Relaxed point defects in Al5Ta3Ru8 (P4/mmm)

Each is one defect in a periodic cell, named by the atoms that it adds and removes. Nearby atoms may have rearranged, and its site needn't be the most stable one. Unless it was free, the lattice is the bulk crystal's, which may come from another functional.

One Ta vacancy (Al25Ru40Ta14, net moment 1.8 μB), relaxed in r2SCAN:
79
Lattice="-4.3182 -8.6365 0 -8.6365 4.3182 0 4.3182 -4.3182 -12.1996" pbc="T T T"
Al -2.172 -10.801 -12.194
Al -4.317 -8.641 -12.198
Al 0.004 -8.629 -12.196
Al -6.464 -6.475 -12.195
Al 0.007 -4.331 -12.196
Al -4.318 -0.01 -12.197
Ru 0.004 -10.796 -10.709
Ru -6.476 -8.64 -10.725
Ru -2.152 -8.645 -10.713
Ru -4.307 -6.48 -10.728
Ru 0 -6.484 -10.713
Ru -6.479 -4.316 -10.722
Ru -2.16 -4.321 -10.719
Ru 2.166 -4.318 -10.712
Ru -4.318 -2.157 -10.719
Ru 0.003 -2.163 -10.713
Al -2.143 -10.799 -9.2
Ta -4.318 -8.642 -9.201
Ta 0.006 -8.641 -9.186
Al -6.468 -6.479 -9.23
Al -2.164 -6.479 -9.209
Ta -4.319 -4.319 -9.203
Ta -0.004 -4.32 -9.196
Al -6.481 -2.166 -9.207
Al -2.156 -2.158 -9.211
Ta -4.307 0 -9.192
Ru -6.474 -8.626 -7.627
Ru -2.158 -8.634 -7.622
Ru -8.545 -6.481 -7.572
Ru -4.35 -6.482 -7.625
Ru -0.033 -6.478 -7.609
Ru -6.476 -4.334 -7.623
Ru -2.168 -4.325 -7.626
Ru -4.318 -2.167 -7.631
Ru 0.008 -2.157 -7.627
Ru -6.471 -0.002 -7.628
Al -4.333 -8.589 -6.077
Ta -10.782 -6.476 -6.098
Ta -2.213 -6.481 -6.059
Al -4.334 -4.371 -6.079
Al -8.635 -4.319 -6.098
Al 0 -4.317 -6.098
Ta -6.478 -2.166 -6.098
Ta -2.161 -2.16 -6.106
Al -4.316 -0.007 -6.098
Ru -6.37 -6.482 -6.021
Ru -2.156 -8.636 -4.563
Ru -8.612 -6.49 -4.568
Ru -6.487 -4.351 -4.584
Ru -2.162 -4.315 -4.564
Ru -8.647 -2.154 -4.561
Ru -4.321 -2.184 -4.562
Ru 0.011 -2.135 -4.566
Ru -6.476 -0.003 -4.563
Ru -2.168 0.02 -4.586
Ta -4.319 -8.593 -3.029
Al -6.468 -6.482 -3.012
Al -2.168 -6.477 -3
Ta -4.321 -4.364 -3.026
Ta -8.636 -4.323 -2.991
Al -6.483 -2.171 -2.987
Al -2.157 -2.152 -2.986
Ta -8.633 0.007 -2.997
Ta -4.32 -0.007 -2.995
Al -6.464 2.158 -2.984
Ru -8.63 -6.483 -1.476
Ru -4.323 -6.478 -1.473
Ru -10.804 -4.306 -1.491
Ru -6.469 -4.333 -1.486
Ru -2.167 -4.324 -1.494
Ru -8.638 -2.159 -1.481
Ru -4.319 -2.193 -1.504
Ru -6.475 -0.005 -1.479
Ru -2.153 0.006 -1.49
Ru -8.634 2.192 -1.506
Al -6.47 -2.167 0
Al -2.159 -2.157 -0.002
Al -8.64 0.011 -0.003
Al -6.475 2.159 -0.001

One Ru vacancy (Al25Ru39Ta15), relaxed in r2SCAN:
79
Lattice="-4.3182 -8.6365 0 -8.6365 4.3182 0 4.3182 -4.3182 -12.1996" pbc="T T T"
Ru -6.491 -8.634 -10.726
Ru -2.145 -8.64 -10.727
Ru -4.335 -6.474 -10.711
Ru 0.004 -6.489 -10.719
Ru -6.49 -4.331 -10.729
Ru -2.159 -4.318 -10.716
Ru 2.172 -4.306 -10.731
Ru 0.02 -2.162 -10.713
Ru -4.321 -2.149 -10.719
Al -2.148 -10.793 -9.217
Ta 0.002 -8.677 -9.227
Ta -4.318 -8.636 -9.194
Al -6.486 -6.48 -9.215
Al -2.158 -6.478 -9.217
Ta -4.322 -4.314 -9.198
Ta 0.004 -4.323 -9.199
Al -6.478 -2.16 -9.219
Al -2.16 -2.158 -9.218
Ta -4.319 0.041 -9.228
Ru -0.002 -6.508 -7.66
Ru -4.318 -2.128 -7.661
Ru -6.479 -8.631 -7.644
Ru -2.156 -8.642 -7.644
Ru -8.636 -6.477 -7.644
Ru -4.32 -6.475 -7.631
Ru -6.481 -4.321 -7.644
Ru -2.16 -4.318 -7.64
Ru 0.001 -2.163 -7.64
Ru -6.472 0.003 -7.647
Al -4.318 -8.638 -6.095
Ta -6.476 -6.477 -6.092
Ta -2.157 -6.48 -6.099
Al -8.637 -4.321 -6.097
Al -4.319 -4.311 -6.098
Al 0 -4.325 -6.102
Ta -6.477 -2.159 -6.109
Ta -2.161 -2.156 -6.103
Ta 2.157 -2.16 -6.097
Al -4.317 0.004 -6.097
Ru -2.16 -8.635 -4.558
Ru -8.638 -6.476 -4.554
Ru -6.477 -4.319 -4.56
Ru -2.16 -4.319 -4.561
Ru -8.633 -2.161 -4.566
Ru -4.319 -2.158 -4.565
Ru -0.003 -2.159 -4.562
Ru -6.479 -0.001 -4.564
Ru -2.159 0.002 -4.558
Ru -4.316 -6.477 -4.548
Ta -4.32 -8.643 -2.991
Al -6.49 -6.475 -2.979
Al -2.143 -6.478 -2.982
Ta -8.636 -4.318 -2.992
Ta -4.316 -4.311 -2.993
Al -6.477 -2.161 -2.984
Al -2.16 -2.16 -2.978
Ta -8.638 -0.002 -2.998
Ta -4.318 0.002 -2.996
Al -6.482 2.162 -2.983
Ru -8.647 -6.475 -1.476
Ru -4.317 -6.477 -1.463
Ru -10.808 -4.309 -1.466
Ru -6.464 -4.328 -1.466
Ru -2.168 -4.334 -1.463
Ru -8.627 -2.161 -1.479
Ru -4.316 -2.157 -1.48
Ru -6.477 0.001 -1.484
Ru -2.151 0.016 -1.462
Ru -8.64 2.157 -1.478
Al -6.503 -6.47 -0.005
Al -8.636 -4.315 -0.01
Al -4.318 -4.302 -0.002
Al -10.766 -2.166 -0.004
Al -2.159 -2.16 -0.009
Al -6.473 -2.148 -0.002
Al -8.622 -0.006 -0.005
Al -4.334 0.003 -0.005
Al -6.483 2.148 -0.001
Al -8.636 4.304 -0.001

One Al vacancy (Al24Ru40Ta15), relaxed in r2SCAN:
79
Lattice="-4.3182 -8.6365 0 -8.6365 4.3182 0 4.3182 -4.3182 -12.1996" pbc="T T T"
Ru 0.002 -10.811 -10.751
Ru -6.49 -8.636 -10.75
Ru 2.173 -4.32 -10.751
Ru -4.319 -2.146 -10.751
Ru -2.17 -8.632 -10.717
Ru -4.312 -6.467 -10.716
Ru -0.005 -6.489 -10.717
Ru -6.477 -4.318 -10.718
Ru -2.149 -4.324 -10.717
Ru 0 -2.159 -10.719
Al -2.158 -10.796 -9.224
Ta -0.002 -8.664 -9.219
Ta -4.344 -8.635 -9.219
Al -6.476 -6.477 -9.222
Al -2.158 -6.477 -9.204
Ta -4.315 -4.292 -9.218
Ta 0.027 -4.321 -9.219
Al -6.479 -2.16 -9.222
Al -2.16 -2.161 -9.223
Ta -4.318 0 -9.243
Ru -6.482 -8.637 -7.644
Ru -2.16 -8.64 -7.642
Ru -8.637 -6.483 -7.643
Ru -4.322 -6.477 -7.642
Ru 0.003 -6.479 -7.643
Ru -6.477 -4.319 -7.645
Ru -2.158 -4.315 -7.641
Ru -4.318 -2.154 -7.644
Ru 0 -2.159 -7.645
Ru -6.472 0 -7.644
Al -4.317 -8.635 -6.102
Ta -6.478 -6.477 -6.1
Ta -2.16 -6.477 -6.102
Al -8.637 -4.315 -6.1
Al -4.318 -4.318 -6.1
Al 0 -4.322 -6.1
Ta -6.477 -2.159 -6.097
Ta -2.158 -2.159 -6.1
Ta 2.159 -2.159 -6.1
Al -4.32 -0.001 -6.098
Ru -2.164 -8.637 -4.555
Ru -8.637 -6.477 -4.555
Ru -4.318 -6.482 -4.555
Ru -6.478 -4.321 -4.558
Ru -2.16 -4.318 -4.554
Ru -8.64 -2.158 -4.557
Ru -4.314 -2.159 -4.558
Ru 0 -2.154 -4.557
Ru -6.477 0.004 -4.557
Ru -2.154 0 -4.556
Ta -4.318 -8.636 -2.957
Al -6.477 -6.476 -2.976
Al -2.158 -6.477 -2.978
Ta -8.663 -4.315 -2.981
Ta -4.322 -4.344 -2.981
Al -6.479 -2.159 -2.996
Al -2.16 -2.159 -2.977
Ta -8.634 0.028 -2.981
Ta -4.292 -0.002 -2.981
Al -6.479 2.16 -2.976
Ru -8.637 -6.477 -1.481
Ru -6.488 -4.313 -1.483
Ru -2.159 -4.318 -1.481
Ru -4.324 -2.169 -1.484
Ru -8.632 -2.148 -1.483
Ru -6.467 -0.005 -1.483
Ru -4.317 -6.491 -1.449
Ru -10.81 -4.316 -1.449
Ru -2.146 0 -1.45
Ru -8.638 2.175 -1.449
Al -6.485 -6.469 0
Al -8.627 -4.314 0
Al -4.322 -4.309 0
Al -10.785 -2.15 0.001
Al -6.477 -2.159 0
Al -2.169 -2.168 -0.001
Al -8.632 -0.009 0
Al -4.328 -0.004 0
Al -6.47 2.151 0
